Relaxed structures from a DFT study of CH2C(CH2)NH adsorbed on Si-terminated NiSi2(111)

They can include metastable forms and reference structures, such as a clean host or a free molecule. Learned potentials proposed many of the starting structures, and made any amorphous part.

A slab (C3H5NNi36Si72), relaxed in rev-vdW-DF2 with the first 54 atoms held:
117
Lattice="11.5344 0 0 -5.7672 9.9891 0 0 0 27.5" pbc="T T F"
Si 0 2.22 6
Si 3.845 2.22 6
Si 7.69 2.22 6
Si -1.922 5.55 6
Si 1.922 5.55 6
Si 5.767 5.55 6
Si -3.845 8.879 6
Si 0 8.879 6
Si 3.845 8.879 6
Ni 1.922 1.11 6.785
Ni 5.767 1.11 6.785
Ni 9.612 1.11 6.785
Ni 0 4.44 6.785
Ni 3.845 4.44 6.785
Ni 7.69 4.44 6.785
Ni -1.922 7.769 6.785
Ni 1.922 7.769 6.785
Ni 5.767 7.769 6.785
Si 0 0 7.57
Si 3.845 0 7.57
Si 7.69 0 7.57
Si -1.922 3.33 7.57
Si 1.922 3.33 7.57
Si 5.767 3.33 7.57
Si -3.845 6.659 7.57
Si 0 6.659 7.57
Si 3.845 6.659 7.57
Si 1.922 1.11 9.139
Si 5.767 1.11 9.139
Si 9.612 1.11 9.139
Si 0 4.44 9.139
Si 3.845 4.44 9.139
Si 7.69 4.44 9.139
Si -1.922 7.769 9.139
Si 1.922 7.769 9.139
Si 5.767 7.769 9.139
Ni 0 0 9.924
Ni 3.845 0 9.924
Ni 7.69 0 9.924
Ni -1.922 3.33 9.924
Ni 1.922 3.33 9.924
Ni 5.767 3.33 9.924
Ni -3.845 6.659 9.924
Ni 0 6.659 9.924
Ni 3.845 6.659 9.924
Si 0 2.22 10.709
Si 3.845 2.22 10.709
Si 7.69 2.22 10.709
Si -1.922 5.55 10.709
Si 1.922 5.55 10.709
Si 5.767 5.55 10.709
Si -3.845 8.879 10.709
Si 0 8.879 10.709
Si 3.845 8.879 10.709
Si -1.898 3.315 12.276
Si 1.96 3.315 12.275
Si 5.796 3.325 12.27
Si -3.821 6.636 12.271
Si 0.033 6.646 12.281
Si 3.888 6.637 12.274
Si -5.734 9.964 12.276
Si -1.887 9.969 12.28
Si 1.951 9.968 12.281
Ni 7.707 2.213 13.043
Ni -1.902 5.533 13.05
Ni -3.814 8.845 13.048
Ni 0.035 2.2 13.055
Ni 3.887 2.213 13.05
Ni 1.972 5.533 13.05
Ni 5.807 5.53 13.113
Ni 3.886 8.847 13.053
Ni 0.034 8.859 13.072
Si 1.97 1.082 13.788
Si 9.633 1.087 13.789
Si 0.036 4.434 13.796
Si 5.8 1.095 13.854
Si 3.879 4.418 13.895
Si 7.736 4.415 13.904
Si -1.892 7.742 13.858
Si 1.965 7.745 13.858
Si 5.806 7.758 13.899
Si 0.054 2.184 15.438
Si 3.912 2.192 15.447
Si 7.708 2.189 15.431
Si -1.874 5.519 15.449
Si 1.989 5.527 15.448
Si -3.78 8.832 15.444
Si 5.828 5.524 15.505
Si 0.051 8.844 15.463
Si 3.894 8.843 15.454
Ni 2.002 1.062 16.045
Ni 9.626 1.078 16.05
Ni 0.058 4.425 16.052
Ni 5.814 1.076 16.168
Ni 3.891 4.402 16.219
Ni 7.768 4.391 16.235
Ni -1.867 7.729 16.167
Ni 1.977 7.737 16.169
Ni 5.824 7.771 16.224
Si 0.05 0.094 16.929
Si -1.817 3.21 16.942
Si 1.915 3.243 16.936
Si 5.824 3.288 16.921
Si -3.786 6.632 16.92
Si 0.056 6.602 16.886
Si 3.896 6.637 16.912
Si -1.896 9.966 16.888
Si 1.987 9.976 16.886
N -1.02 3.099 18.652
C -0.053 0.834 18.787
C 0.074 2.301 18.833
C 1.388 2.928 18.893
H -0.787 4.072 18.886
H 10.509 0.499 19.17
H 0.767 0.353 19.337
H 2.18 2.307 19.331
H 1.387 3.94 19.319

A slab (C3H5NNi36Si72), relaxed in rev-vdW-DF2 with the first 54 atoms held:
117
Lattice="11.5344 0 0 -5.7672 9.9891 0 0 0 27.5" pbc="T T F"
Si 0 2.22 6
Si 3.845 2.22 6
Si 7.69 2.22 6
Si -1.922 5.55 6
Si 1.922 5.55 6
Si 5.767 5.55 6
Si -3.845 8.879 6
Si 0 8.879 6
Si 3.845 8.879 6
Ni 1.922 1.11 6.785
Ni 5.767 1.11 6.785
Ni 9.612 1.11 6.785
Ni 0 4.44 6.785
Ni 3.845 4.44 6.785
Ni 7.69 4.44 6.785
Ni -1.922 7.769 6.785
Ni 1.922 7.769 6.785
Ni 5.767 7.769 6.785
Si 0 0 7.57
Si 3.845 0 7.57
Si 7.69 0 7.57
Si -1.922 3.33 7.57
Si 1.922 3.33 7.57
Si 5.767 3.33 7.57
Si -3.845 6.659 7.57
Si 0 6.659 7.57
Si 3.845 6.659 7.57
Si 1.922 1.11 9.139
Si 5.767 1.11 9.139
Si 9.612 1.11 9.139
Si 0 4.44 9.139
Si 3.845 4.44 9.139
Si 7.69 4.44 9.139
Si -1.922 7.769 9.139
Si 1.922 7.769 9.139
Si 5.767 7.769 9.139
Ni 0 0 9.924
Ni 3.845 0 9.924
Ni 7.69 0 9.924
Ni -1.922 3.33 9.924
Ni 1.922 3.33 9.924
Ni 5.767 3.33 9.924
Ni -3.845 6.659 9.924
Ni 0 6.659 9.924
Ni 3.845 6.659 9.924
Si 0 2.22 10.709
Si 3.845 2.22 10.709
Si 7.69 2.22 10.709
Si -1.922 5.55 10.709
Si 1.922 5.55 10.709
Si 5.767 5.55 10.709
Si -3.845 8.879 10.709
Si 0 8.879 10.709
Si 3.845 8.879 10.709
Si -1.889 3.314 12.283
Si 1.951 3.313 12.283
Si 5.798 3.313 12.274
Si -3.813 6.641 12.274
Si 0.03 6.638 12.283
Si 3.876 6.641 12.27
Si -5.736 9.971 12.27
Si -1.893 9.971 12.274
Si 1.956 9.97 12.274
Ni 3.877 2.201 13.048
Ni 0.031 2.192 13.066
Ni 7.724 2.199 13.052
Ni -1.896 5.534 13.073
Ni 1.963 5.536 13.066
Ni 5.798 5.535 13.059
Ni -3.817 8.86 13.059
Ni 0.035 8.86 13.052
Ni 3.886 8.855 13.051
Si 5.8 1.091 13.84
Si 9.645 1.083 13.838
Si 0.038 4.418 13.822
Si 3.881 4.414 13.85
Si 7.719 4.417 13.844
Si -1.888 7.755 13.844
Si 1.962 7.754 13.838
Si 1.962 1.091 13.85
Si 5.804 7.748 13.865
Si 3.924 2.174 15.435
Si 7.721 2.177 15.439
Si 5.817 5.522 15.445
Si 3.909 8.842 15.433
Si -3.796 8.85 15.445
Si 0.053 8.873 15.439
Si 0.052 2.184 15.462
Si -1.879 5.524 15.472
Si 1.979 5.522 15.462
Ni 1.992 1.087 16.145
Ni 9.657 1.067 16.127
Ni 0.046 4.413 16.096
Ni 3.899 4.391 16.145
Ni 7.73 4.401 16.137
Ni -1.869 7.753 16.137
Ni 1.982 7.751 16.128
Ni 5.823 1.078 16.156
Ni 5.823 7.737 16.178
Si -1.89 3.28 16.886
Si 1.964 3.306 16.915
Si 5.816 3.303 16.898
Si -3.782 6.623 16.914
Si 3.887 6.622 16.905
Si 0.059 6.656 16.887
Si -5.714 9.971 16.905
Si -1.874 9.96 16.898
Si 1.981 9.955 16.885
C 0.058 4.405 18.244
N 1.296 3.691 18.458
C -1.216 3.642 18.635
C 0.08 5.89 18.636
H -0.985 2.71 19.172
H -1.921 4.245 19.228
H -0.795 6.2 19.228
H 1.003 6.155 19.174
H 1.617 3.506 19.412

A slab (C3H5NNi36Si72), relaxed in rev-vdW-DF2 with the first 54 atoms held:
117
Lattice="11.5344 0 0 -5.7672 9.9891 0 0 0 27.5" pbc="T T F"
Si 0 2.22 6
Si 3.845 2.22 6
Si 7.69 2.22 6
Si -1.922 5.55 6
Si 1.922 5.55 6
Si 5.767 5.55 6
Si -3.845 8.879 6
Si 0 8.879 6
Si 3.845 8.879 6
Ni 1.922 1.11 6.785
Ni 5.767 1.11 6.785
Ni 9.612 1.11 6.785
Ni 0 4.44 6.785
Ni 3.845 4.44 6.785
Ni 7.69 4.44 6.785
Ni -1.922 7.769 6.785
Ni 1.922 7.769 6.785
Ni 5.767 7.769 6.785
Si 0 0 7.57
Si 3.845 0 7.57
Si 7.69 0 7.57
Si -1.922 3.33 7.57
Si 1.922 3.33 7.57
Si 5.767 3.33 7.57
Si -3.845 6.659 7.57
Si 0 6.659 7.57
Si 3.845 6.659 7.57
Si 1.922 1.11 9.139
Si 5.767 1.11 9.139
Si 9.612 1.11 9.139
Si 0 4.44 9.139
Si 3.845 4.44 9.139
Si 7.69 4.44 9.139
Si -1.922 7.769 9.139
Si 1.922 7.769 9.139
Si 5.767 7.769 9.139
Ni 0 0 9.924
Ni 3.845 0 9.924
Ni 7.69 0 9.924
Ni -1.922 3.33 9.924
Ni 1.922 3.33 9.924
Ni 5.767 3.33 9.924
Ni -3.845 6.659 9.924
Ni 0 6.659 9.924
Ni 3.845 6.659 9.924
Si 0 2.22 10.709
Si 3.845 2.22 10.709
Si 7.69 2.22 10.709
Si -1.922 5.55 10.709
Si 1.922 5.55 10.709
Si 5.767 5.55 10.709
Si -3.845 8.879 10.709
Si 0 8.879 10.709
Si 3.845 8.879 10.709
Si -1.879 3.308 12.278
Si 1.951 3.308 12.282
Si 5.79 3.303 12.279
Si 3.864 6.644 12.27
Si -3.812 6.652 12.277
Si 0.046 6.654 12.27
Si -5.737 9.971 12.282
Si -1.891 9.971 12.281
Si 1.956 9.958 12.274
Ni 7.725 2.17 13.043
Ni 5.774 5.544 13.037
Ni -1.854 5.552 13.032
Ni 0.033 2.2 13.067
Ni 3.876 2.198 13.063
Ni 1.954 5.529 13.074
Ni -3.813 8.862 13.061
Ni 0.036 8.866 13.082
Ni 3.881 8.851 13.077
Si 7.731 4.426 13.658
Si 1.957 1.089 13.868
Si 5.8 1.093 13.882
Si 9.652 1.081 13.866
Si 0.037 4.416 13.872
Si 3.877 4.415 13.863
Si 1.955 7.747 13.868
Si 5.808 7.748 13.878
Si -1.887 7.755 13.872
Si -1.849 5.529 15.44
Si 5.809 5.509 15.441
Si 0.055 2.18 15.47
Si 3.887 2.183 15.467
Si 7.748 2.165 15.453
Si 1.967 5.51 15.46
Si 3.901 8.833 15.464
Si -3.8 8.859 15.46
Si 0.039 8.861 15.469
Ni 7.762 4.407 15.844
Ni 1.97 1.074 16.176
Ni 5.817 1.1 16.204
Ni 9.673 1.06 16.179
Ni 0.045 4.393 16.189
Ni 3.897 4.398 16.172
Ni -1.89 7.745 16.188
Ni 1.962 7.735 16.178
Ni 5.832 7.717 16.199
Si 1.973 3.299 16.909
Si 9.569 3.317 16.936
Si 5.935 3.386 16.921
Si 7.737 6.524 16.924
Si 0.029 6.616 16.903
Si 3.899 6.615 16.9
Si -5.717 9.946 16.913
Si -1.873 9.963 16.919
Si 1.971 9.967 16.906
N 8.069 5.788 18.621
C 6.508 3.929 18.803
H -2.493 6.058 18.826
C 9.012 3.581 18.915
C 7.859 4.468 18.886
H 5.746 4.668 19.085
H 8.826 2.586 19.338
H -1.611 4.031 19.337
H 6.392 3.004 19.384
